Relaxed surfaces of Fe5B6 (Cmmm)

Miller indices refer to the conventional cell with roughly a = 3.0 Å, b = 20.2 Å, c = 2.9 Å. A slab's termination, or an adsorbate's site, needn't be the most stable one. Unless it was free, the lattice is the bulk crystal's, which may come from another functional.

A (131) slab (30 B and 25 Fe atoms, net moment 51.9 μB), relaxed in r2SCAN:
55
Lattice="4.1258 0 0 1.0022 10.6285 0 0 0 22.9439" pbc="T T F"
B 3.122 1.503 7.075
B 4.159 5.388 7.2
B 1.07 9.206 7.286
B 0.057 0.224 7.377
Fe 1.123 2.018 7.359
Fe 2.154 5.918 7.454
B 1.084 4.106 7.644
Fe 3.168 10.05 7.599
Fe 3.165 3.506 7.718
B 2.161 8.012 7.706
Fe 4.213 7.406 7.817
B 1.045 0.749 8.959
B 2.079 4.702 9.127
Fe 3.155 1.369 9.221
B 3.114 8.599 9.179
Fe 4.171 5.309 9.356
Fe 1.059 9.424 9.539
Fe 1.062 2.895 9.647
Fe 2.095 6.842 9.757
B 3.104 10.225 9.757
B 3.128 3.466 9.865
B 4.161 7.402 9.948
B 3.13 0.233 11.025
B 4.159 4.156 11.142
Fe 1.067 0.779 11.16
B 1.062 8.009 11.22
Fe 2.094 4.722 11.286
Fe 3.124 8.827 11.472
Fe 3.151 2.303 11.658
B 1.059 9.645 11.724
B 1.086 2.87 11.802
Fe 4.178 6.246 11.784
B 2.115 6.792 11.919
B 2.086 10.252 12.996
B 2.117 3.559 13.079
Fe 3.15 0.183 13.187
B 3.143 7.429 13.187
Fe 4.183 4.131 13.297
Fe 1.062 8.23 13.405
Fe 1.074 1.717 13.587
Fe 2.09 5.656 13.723
B 3.166 2.323 13.817
B 3.133 9.055 13.765
B 4.2 6.276 13.984
Fe 2.034 10.247 15.127
Fe 2.08 3.52 15.226
B 4.086 9.642 15.237
B 4.161 2.92 15.3
Fe 3.079 7.604 15.345
Fe 3.091 1.108 15.49
Fe 4.122 5.008 15.584
B 1.063 6.801 15.566
B 1.086 1.637 15.744
B 1.051 8.448 15.658
B 2.123 5.522 15.869

A (131) slab with O added as an adsorbate (60 B, 50 Fe and 1 O atoms, net moment 104.4 μB), relaxed in r2SCAN with the first 56 atoms held:
111
Lattice="8.2515 0 0 1.0022 10.6285 0 0 0 22.9439" pbc="T T F"
B 3.122 1.503 5.825
B 7.248 1.503 5.825
B 4.159 5.388 5.95
B 8.285 5.388 5.95
B 1.07 9.206 6.036
B 5.196 9.206 6.036
B 0.057 0.224 6.127
B 4.182 0.224 6.127
Fe 1.123 2.018 6.109
Fe 5.249 2.018 6.109
Fe 2.154 5.918 6.204
Fe 6.279 5.918 6.204
Fe 3.168 10.05 6.349
Fe 7.294 10.05 6.349
B 1.084 4.106 6.394
B 5.21 4.106 6.394
Fe 3.165 3.506 6.468
Fe 7.29 3.506 6.468
B 2.161 8.012 6.456
B 6.287 8.012 6.456
Fe 4.213 7.406 6.567
Fe 8.339 7.406 6.567
B 1.045 0.749 7.709
B 5.171 0.749 7.709
B 2.079 4.702 7.877
B 6.205 4.702 7.877
B 3.114 8.599 7.929
B 7.24 8.599 7.929
Fe 3.155 1.369 7.971
Fe 7.281 1.369 7.971
Fe 4.171 5.309 8.106
Fe 8.297 5.309 8.106
Fe 1.059 9.424 8.289
Fe 5.185 9.424 8.289
Fe 1.062 2.895 8.397
Fe 5.188 2.895 8.397
Fe 2.095 6.842 8.507
Fe 6.221 6.842 8.507
B 3.104 10.225 8.507
B 7.23 10.225 8.507
B 3.128 3.466 8.615
B 7.254 3.466 8.615
B 4.161 7.402 8.698
B 8.287 7.402 8.698
B 3.13 0.233 9.775
B 7.256 0.233 9.775
Fe 1.067 0.779 9.91
Fe 5.192 0.779 9.91
B 4.159 4.156 9.892
B 8.285 4.156 9.892
Fe 2.094 4.722 10.036
Fe 6.219 4.722 10.036
B 1.062 8.009 9.97
B 5.188 8.009 9.97
Fe 3.124 8.827 10.222
Fe 7.249 8.827 10.222
Fe 3.146 2.307 10.409
Fe 7.277 2.306 10.409
Fe 4.179 6.243 10.535
Fe 8.304 6.245 10.529
B 1.06 9.644 10.473
B 5.185 9.644 10.473
B 1.086 2.873 10.558
B 5.209 2.872 10.554
B 2.112 6.782 10.68
B 6.241 6.792 10.664
B 6.208 10.249 11.747
B 2.085 10.252 11.742
B 2.115 3.568 11.842
B 6.246 3.561 11.825
Fe 3.146 0.184 11.931
Fe 7.275 0.178 11.934
B 3.145 7.427 11.934
B 7.274 7.43 11.926
Fe 8.314 4.136 12.05
Fe 4.183 4.134 12.054
Fe 1.06 8.223 12.15
Fe 5.19 8.223 12.153
Fe 1.065 1.712 12.325
Fe 5.202 1.712 12.326
Fe 2.108 5.656 12.541
Fe 6.224 5.661 12.464
B 3.133 9.058 12.502
B 7.259 9.054 12.51
B 3.161 2.32 12.557
B 7.291 2.325 12.564
B 4.196 6.267 12.741
B 8.333 6.282 12.729
Fe 2.028 10.247 13.87
Fe 6.154 10.244 13.87
B 4.188 2.874 13.953
B 8.279 2.916 14.042
Fe 2.099 3.497 13.979
Fe 6.201 3.512 13.971
B 4.079 9.644 13.99
B 8.204 9.644 13.985
Fe 3.072 7.646 14.071
Fe 7.194 7.612 14.084
Fe 3.089 1.096 14.235
Fe 7.215 1.101 14.232
Fe 8.177 5.02 14.305
B 1.026 6.815 14.297
B 5.182 6.81 14.266
Fe 4.166 4.983 14.403
B 1.052 8.461 14.406
B 5.17 8.452 14.403
B 1.078 1.629 14.487
B 5.217 1.625 14.489
B 6.244 5.533 14.618
B 2.004 5.59 14.861
O 2.63 4.745 15.674

A (131) slab (60 B and 50 Fe atoms, net moment 104.3 μB), relaxed in r2SCAN with the first 56 atoms held:
110
Lattice="8.2515 0 0 1.0022 10.6285 0 0 0 22.9439" pbc="T T F"
B 3.122 1.503 5.825
B 7.248 1.503 5.825
B 4.159 5.388 5.95
B 8.285 5.388 5.95
B 1.07 9.206 6.036
B 5.196 9.206 6.036
B 0.057 0.224 6.127
B 4.182 0.224 6.127
Fe 1.123 2.018 6.109
Fe 5.249 2.018 6.109
Fe 2.154 5.918 6.204
Fe 6.279 5.918 6.204
Fe 3.168 10.05 6.349
Fe 7.294 10.05 6.349
B 1.084 4.106 6.394
B 5.21 4.106 6.394
Fe 3.165 3.506 6.468
Fe 7.29 3.506 6.468
B 2.161 8.012 6.456
B 6.287 8.012 6.456
Fe 4.213 7.406 6.567
Fe 8.339 7.406 6.567
B 1.045 0.749 7.709
B 5.171 0.749 7.709
B 2.079 4.702 7.877
B 6.205 4.702 7.877
B 3.114 8.599 7.929
B 7.24 8.599 7.929
Fe 3.155 1.369 7.971
Fe 7.281 1.369 7.971
Fe 4.171 5.309 8.106
Fe 8.297 5.309 8.106
Fe 1.059 9.424 8.289
Fe 5.185 9.424 8.289
Fe 1.062 2.895 8.397
Fe 5.188 2.895 8.397
Fe 2.095 6.842 8.507
Fe 6.221 6.842 8.507
B 3.104 10.225 8.507
B 7.23 10.225 8.507
B 3.128 3.466 8.615
B 7.254 3.466 8.615
B 4.161 7.402 8.698
B 8.287 7.402 8.698
B 3.13 0.233 9.775
B 7.256 0.233 9.775
Fe 1.067 0.779 9.91
Fe 5.192 0.779 9.91
B 4.159 4.156 9.892
B 8.285 4.156 9.892
Fe 2.094 4.722 10.036
Fe 6.219 4.722 10.036
B 1.062 8.009 9.97
B 5.188 8.009 9.97
Fe 3.124 8.827 10.222
Fe 7.249 8.827 10.222
Fe 3.15 2.303 10.408
Fe 7.276 2.303 10.408
Fe 4.178 6.246 10.535
Fe 8.303 6.245 10.535
B 1.059 9.645 10.473
B 5.184 9.644 10.474
B 1.085 2.87 10.553
B 5.211 2.87 10.553
B 2.114 6.792 10.67
B 6.239 6.792 10.67
B 2.085 10.251 11.746
B 6.21 10.251 11.746
B 2.115 3.559 11.829
B 6.24 3.56 11.83
Fe 3.148 0.183 11.938
Fe 7.274 0.183 11.938
B 3.142 7.428 11.938
B 7.267 7.428 11.938
Fe 4.181 4.13 12.048
Fe 8.307 4.13 12.049
Fe 1.059 8.231 12.156
Fe 5.186 8.23 12.156
Fe 1.072 1.716 12.337
Fe 5.198 1.716 12.338
Fe 2.088 5.656 12.476
Fe 6.214 5.655 12.475
B 3.131 9.054 12.517
B 7.256 9.054 12.517
B 3.163 2.324 12.568
B 7.289 2.324 12.568
B 4.198 6.275 12.735
B 8.323 6.275 12.735
Fe 2.031 10.248 13.879
Fe 6.157 10.248 13.879
Fe 2.076 3.522 13.976
Fe 6.202 3.521 13.976
B 4.082 9.641 13.99
B 8.208 9.642 13.99
B 4.156 2.92 14.053
B 8.283 2.92 14.051
Fe 3.074 7.601 14.099
Fe 7.199 7.602 14.097
Fe 3.089 1.108 14.24
Fe 7.215 1.109 14.241
Fe 4.117 5.008 14.337
Fe 8.243 5.008 14.337
B 1.058 6.801 14.321
B 5.184 6.801 14.316
B 1.045 8.448 14.409
B 5.172 8.448 14.408
B 1.083 1.638 14.495
B 5.208 1.638 14.495
B 2.116 5.523 14.625
B 6.243 5.523 14.623
